Relaxed structures from a DFT study of the Σ33 (714)[11-2] symmetric tilt grain boundary in CsCl-type RhAl

They can include metastable forms and reference structures, such as a clean host or a free molecule. Learned potentials proposed many of the starting structures, and made any amorphous part.

One form of the boundary (66 Al and 66 Rh atoms), relaxed in r2SCAN:
132
Lattice="7.2959 0 0 0 9.8787 0 0 0 25.1344" pbc="T T T"
Al 5.854 2.306 0.012
Rh 5.845 7.239 0.007
Al 7.053 4.967 0.345
Rh 7.077 0.043 0.393
Rh 0.988 2.733 0.684
Al 0.986 7.7 0.756
Rh 2.206 5.415 1.002
Al 2.205 0.497 1.13
Al 3.442 3.186 1.457
Rh 3.439 8.134 1.455
Al 4.661 5.88 1.839
Rh 4.664 0.954 1.853
Rh 5.866 3.634 2.179
Al 5.861 8.569 2.277
Rh 7.067 6.319 2.507
Al 7.085 1.33 2.583
Al 1.005 4.039 2.907
Rh 1.067 8.997 3.046
Al 2.239 6.71 3.109
Rh 2.247 1.831 3.248
Rh 3.46 4.544 3.526
Al 3.497 9.501 3.671
Rh 4.529 7.209 4.134
Al 4.541 2.266 4.428
Rh 5.804 0.008 4.473
Al 5.801 4.898 4.538
Rh 7.068 2.637 4.653
Al 6.965 7.535 4.65
Rh 1.128 5.477 4.904
Al 1.654 1.004 5.501
Al 2.323 7.625 5.549
Rh 2.59 3.315 5.7
Rh 0.365 8.965 6.46
Al 0.272 3.923 6.592
Al 6.346 1.246 6.665
Rh 6.271 6.233 6.686
Al 5.023 8.464 6.676
Rh 5.143 3.472 6.974
Al 3.866 5.714 7.183
Rh 3.879 0.826 7.302
Rh 2.74 8.011 7.867
Al 2.707 3.001 7.972
Rh 1.535 5.319 8.134
Al 1.518 0.372 8.222
Al 0.273 7.541 8.487
Rh 0.239 2.593 8.644
Al 6.316 4.877 8.855
Rh 6.331 9.809 8.889
Al 5.097 2.148 9.197
Rh 5.118 7.129 9.223
Rh 3.925 4.423 9.608
Al 3.924 9.391 9.56
Al 2.699 6.675 9.971
Rh 2.671 1.71 10.062
Al 1.46 4.003 10.355
Rh 1.455 8.915 10.41
Rh 0.255 6.228 10.698
Al 0.214 1.261 10.764
Rh 6.312 3.54 11.105
Al 6.31 8.47 11.063
Al 5.117 5.814 11.404
Rh 5.09 0.836 11.473
Al 3.889 3.094 11.814
Rh 3.879 8.036 11.821
Al 2.652 0.367 12.241
Rh 2.674 5.34 12.162
Rh 1.451 2.64 12.574
Al 1.442 7.572 12.579
Al 0.242 4.911 12.912
Rh 0.219 9.835 12.96
Al 6.31 2.179 13.323
Rh 6.308 7.146 13.251
Rh 5.09 4.464 13.569
Al 5.091 9.382 13.697
Rh 3.857 1.745 14.022
Al 3.854 6.693 14.024
Al 2.635 3.998 14.406
Rh 2.632 8.924 14.42
Rh 1.429 6.245 14.746
Al 1.435 1.31 14.845
Rh 0.229 3.56 15.074
Al 0.211 8.549 15.15
Al 6.291 5.84 15.475
Rh 6.229 0.882 15.613
Al 5.057 3.168 15.676
Rh 5.049 8.048 15.816
Rh 3.836 5.335 16.093
Al 3.799 0.377 16.238
Rh 2.766 2.669 16.701
Al 2.754 7.613 16.995
Rh 1.492 9.87 17.04
Al 1.495 4.981 17.105
Al 0.331 2.343 17.217
Rh 0.228 7.242 17.22
Rh 6.168 4.402 17.471
Al 4.973 2.253 18.116
Al 5.641 8.875 18.068
Rh 4.705 6.564 18.267
Rh 6.931 0.913 19.027
Al 2.273 1.415 19.243
Al 7.023 5.956 19.159
Al 0.95 8.633 19.232
Rh 1.025 3.645 19.253
Rh 2.153 6.407 19.541
Al 3.43 4.165 19.75
Rh 3.417 9.053 19.87
Rh 4.556 1.868 20.434
Al 4.589 6.877 20.54
Rh 5.76 4.56 20.701
Al 5.778 9.507 20.789
Al 7.023 2.338 21.054
Rh 7.057 7.286 21.211
Al 0.98 5.002 21.422
Rh 0.965 0.07 21.456
Rh 2.178 2.75 21.791
Al 2.199 7.731 21.764
Al 3.372 0.488 22.127
Rh 3.371 5.456 22.175
Al 4.597 3.204 22.538
Rh 4.625 8.168 22.629
Al 5.836 5.876 22.922
Rh 5.84 0.963 22.977
Rh 7.041 3.65 23.265
Al 7.082 8.617 23.331
Al 0.986 1.408 23.631
Rh 0.984 6.339 23.672
Al 2.179 4.064 23.971
Rh 2.206 9.042 24.04
Rh 3.416 1.842 24.389
Al 3.407 6.785 24.381
Rh 4.621 4.539 24.729
Al 4.644 9.512 24.808

One form of the boundary (66 Al and 66 Rh atoms), relaxed in r2SCAN:
132
Lattice="7.2959 0 0 0 9.8787 0 0 0 25.1107" pbc="T T T"
Al 7.219 3.166 0.368
Rh 7.227 8.09 0.363
Rh 1.121 0.911 0.74
Al 1.15 5.858 0.758
Rh 2.338 3.6 1.084
Al 2.342 8.527 1.14
Al 3.546 1.324 1.431
Rh 3.585 6.273 1.443
Al 4.795 4.062 1.817
Rh 4.788 8.987 1.764
Rh 6.005 1.79 2.133
Al 6.044 6.727 2.181
Rh 7.262 4.492 2.564
Al 7.248 9.45 2.637
Rh 1.163 7.173 2.973
Al 1.114 2.23 3.068
Rh 2.344 0.016 3.295
Al 2.327 4.94 3.353
Rh 3.574 2.657 3.554
Al 3.596 7.553 3.609
Al 4.861 0.478 3.994
Rh 4.879 5.374 3.991
Al 6.044 3.123 4.232
Rh 6.029 8.062 4.224
Rh 7.168 0.873 4.919
Rh 1.058 3.553 5.368
Al 7.144 5.927 5.354
Rh 2.449 6.235 5.546
Al 1.138 8.507 5.536
Al 2.457 1.286 5.57
Al 3.611 3.975 5.552
Rh 3.69 8.94 5.563
Al 6.273 3.014 6.807
Rh 6.177 8.053 6.808
Al 5.168 0.48 6.935
Rh 5.032 5.314 7.028
Rh 3.784 2.597 7.516
Al 3.76 7.501 7.469
Al 2.485 4.919 7.746
Rh 2.524 0.021 7.84
Al 1.313 2.213 8.044
Rh 1.321 7.173 8.112
Al 0.138 9.435 8.423
Rh 0.132 4.432 8.501
Rh 6.202 1.747 8.944
Al 6.216 6.69 8.854
Al 4.975 4.021 9.234
Rh 4.993 8.952 9.291
Al 3.747 1.29 9.642
Rh 3.761 6.243 9.629
Al 2.526 8.498 9.939
Rh 2.523 3.576 9.986
Al 1.316 5.833 10.3
Rh 1.302 0.884 10.361
Al 0.094 3.137 10.7
Rh 0.111 8.058 10.723
Al 6.174 0.416 11.105
Rh 6.178 5.371 11.078
Al 4.966 7.617 11.443
Rh 4.945 2.686 11.47
Al 3.739 4.926 11.815
Rh 3.743 9.861 11.812
Al 2.513 2.237 12.172
Rh 2.529 7.164 12.167
Rh 1.288 4.482 12.536
Al 1.303 9.427 12.522
Rh 0.069 1.789 12.919
Al 0.077 6.713 12.923
Al 6.146 4.021 13.314
Rh 6.175 8.968 13.295
Rh 4.957 6.278 13.639
Al 4.954 1.352 13.695
Rh 3.711 3.605 13.998
Al 3.75 8.554 13.987
Rh 2.508 0.892 14.32
Al 2.501 5.817 14.372
Al 1.252 3.151 14.736
Rh 1.291 8.089 14.688
Rh 0.033 5.387 15.12
Al 0.048 0.429 15.193
Rh 6.133 2.705 15.529
Al 6.182 7.648 15.623
Al 4.969 4.938 15.908
Rh 4.952 9.862 15.85
Rh 3.722 7.221 16.11
Al 3.7 2.326 16.164
Rh 2.417 4.504 16.547
Al 2.435 9.401 16.55
Rh 1.266 1.817 16.78
Al 1.252 6.755 16.787
Rh 0.128 9.006 17.474
Al 0.152 3.952 17.909
Rh 6.238 6.326 17.924
Rh 3.606 0.939 18.118
Al 6.158 1.372 18.091
Rh 4.847 3.644 18.101
Al 3.685 5.904 18.108
Al 4.839 8.593 18.125
Rh 1.119 1.825 19.363
Al 1.023 6.864 19.362
Al 2.128 9.399 19.49
Rh 2.264 4.565 19.584
Al 3.536 2.378 20.025
Rh 3.511 7.282 20.071
Al 4.811 4.959 20.301
Rh 4.772 9.857 20.396
Al 5.983 7.665 20.599
Rh 5.975 2.706 20.667
Al 7.158 0.443 20.978
Rh 7.164 5.447 21.057
Al 1.08 3.189 21.409
Rh 1.094 8.132 21.499
Rh 2.303 0.927 21.846
Al 2.321 5.858 21.789
Rh 3.535 3.636 22.184
Al 3.549 8.588 22.197
Al 4.77 1.38 22.494
Rh 4.773 6.303 22.541
Al 5.98 4.046 22.855
Rh 5.994 8.994 22.916
Rh 7.185 1.821 23.278
Al 7.202 6.741 23.255
Rh 1.117 4.508 23.633
Al 1.122 9.463 23.661
Al 2.33 2.261 23.999
Rh 2.351 7.192 24.026
Rh 3.552 0.017 24.367
Al 3.557 4.953 24.37
Rh 4.767 2.715 24.722
Al 4.783 7.642 24.727
Al 5.993 0.452 25.077
Rh 6.008 5.397 25.092

The cleaved cell (66 Al and 66 Rh atoms), relaxed in r2SCAN:
132
Lattice="7.2959 0 0 0 9.8787 0 0 0 38.1106" pbc="T T F"
Rh 2.403 3.154 7.085
Al 2.388 8.185 7.055
Al 1.261 5.336 7.317
Rh 1.261 0.44 7.421
Al 0.051 2.68 7.646
Rh 0.137 7.561 7.755
Al 6.184 9.82 7.92
Rh 6.222 4.912 8.113
Al 5.015 7.153 8.274
Rh 5.008 2.181 8.416
Al 3.806 4.448 8.635
Rh 3.807 9.355 8.719
Al 2.58 1.733 9.074
Rh 2.615 6.672 9.09
Rh 1.36 4.018 9.544
Al 1.319 8.962 9.487
Al 0.124 6.258 9.844
Rh 0.115 1.336 9.9
Al 6.176 3.56 10.185
Rh 6.186 8.515 10.238
Al 4.971 0.887 10.539
Rh 4.962 5.824 10.596
Al 3.753 8.074 10.905
Rh 3.747 3.126 10.976
Rh 2.541 0.428 11.322
Al 2.548 5.372 11.315
Al 1.323 2.674 11.689
Rh 1.322 7.617 11.686
Rh 0.113 4.93 12.033
Al 0.102 9.875 12.045
Rh 6.175 2.234 12.414
Al 6.175 7.179 12.396
Al 4.96 4.495 12.752
Rh 4.946 9.423 12.774
Rh 3.727 6.735 13.149
Al 3.73 1.777 13.159
Rh 2.534 4.038 13.536
Al 2.509 8.964 13.54
Rh 1.316 1.344 13.884
Al 1.318 6.293 13.921
Al 0.111 3.624 14.217
Rh 0.077 8.547 14.226
Rh 6.168 5.838 14.546
Al 6.157 0.88 14.605
Rh 4.947 3.157 14.925
Al 4.911 8.095 14.963
Rh 3.69 0.45 15.355
Al 3.706 5.377 15.418
Rh 2.494 7.649 15.76
Al 2.541 2.715 15.852
Al 1.33 0 16.14
Rh 1.313 4.931 16.086
Rh 0.082 2.288 16.347
Al 0.062 7.268 16.392
Al 6.093 4.469 16.775
Rh 6.074 9.447 16.779
Al 4.91 1.82 17.018
Rh 4.926 6.762 17.009
Rh 3.788 4.072 17.699
Rh 2.601 1.387 18.149
Al 3.809 8.892 18.137
Al 0.048 0.961 18.339
Rh 7.26 5.88 18.348
Al 2.519 6.314 18.314
Rh 1.206 8.583 18.332
Al 1.204 3.657 18.356
Al 4.68 1.919 19.592
Rh 4.774 6.757 19.591
Al 5.785 4.454 19.716
Rh 5.923 9.496 19.815
Rh 7.167 2.337 20.299
Al 7.193 7.314 20.257
Al 1.171 0.015 20.534
Rh 1.13 4.916 20.623
Al 2.34 2.722 20.832
Rh 2.335 7.641 20.898
Al 3.515 5.375 21.205
Rh 3.525 0.502 21.284
Al 4.735 8.12 21.636
Rh 4.749 3.188 21.724
Al 5.978 0.911 22.013
Rh 5.96 5.86 22.072
Al 7.209 3.645 22.426
Rh 7.192 8.568 22.419
Al 1.134 6.316 22.726
Rh 1.132 1.358 22.77
Rh 2.352 4.054 23.145
Al 2.341 8.982 23.089
Al 3.554 1.793 23.48
Rh 3.546 6.752 23.507
Al 4.775 4.514 23.881
Rh 4.777 9.436 23.86
Rh 6.005 2.246 24.241
Al 5.989 7.19 24.222
Al 7.22 0.017 24.603
Rh 7.217 4.955 24.598
Al 1.144 2.7 24.965
Rh 1.127 7.65 24.96
Rh 2.356 0.45 25.324
Al 2.354 5.393 25.331
Rh 3.573 3.142 25.687
Al 3.564 8.082 25.699
Al 4.788 0.894 26.065
Rh 4.792 5.838 26.065
Al 6.013 3.584 26.43
Rh 6.012 8.526 26.423
Rh 7.234 1.339 26.792
Al 7.241 6.288 26.804
Rh 1.144 4.037 27.139
Al 1.153 8.984 27.205
Rh 2.358 6.729 27.505
Al 2.367 1.792 27.567
Al 3.568 4.467 27.922
Rh 3.582 9.421 27.868
Rh 4.805 2.245 28.206
Al 4.811 7.167 28.263
Rh 6.048 4.931 28.563
Al 6.008 9.87 28.626
Al 7.27 2.643 29.04
Rh 0.011 7.583 29.017
Rh 1.2 0.386 29.39
Al 1.199 5.359 29.48
Rh 2.404 3.088 29.691
Al 2.408 8.06 29.834
Rh 3.615 5.82 29.992
Al 3.575 0.845 30.189
Rh 4.825 8.467 30.353
Al 4.739 3.59 30.461
Rh 5.946 1.348 30.688
Al 5.948 6.248 30.795
Rh 7.086 4.068 31.024
Al 7.076 9.095 31.056
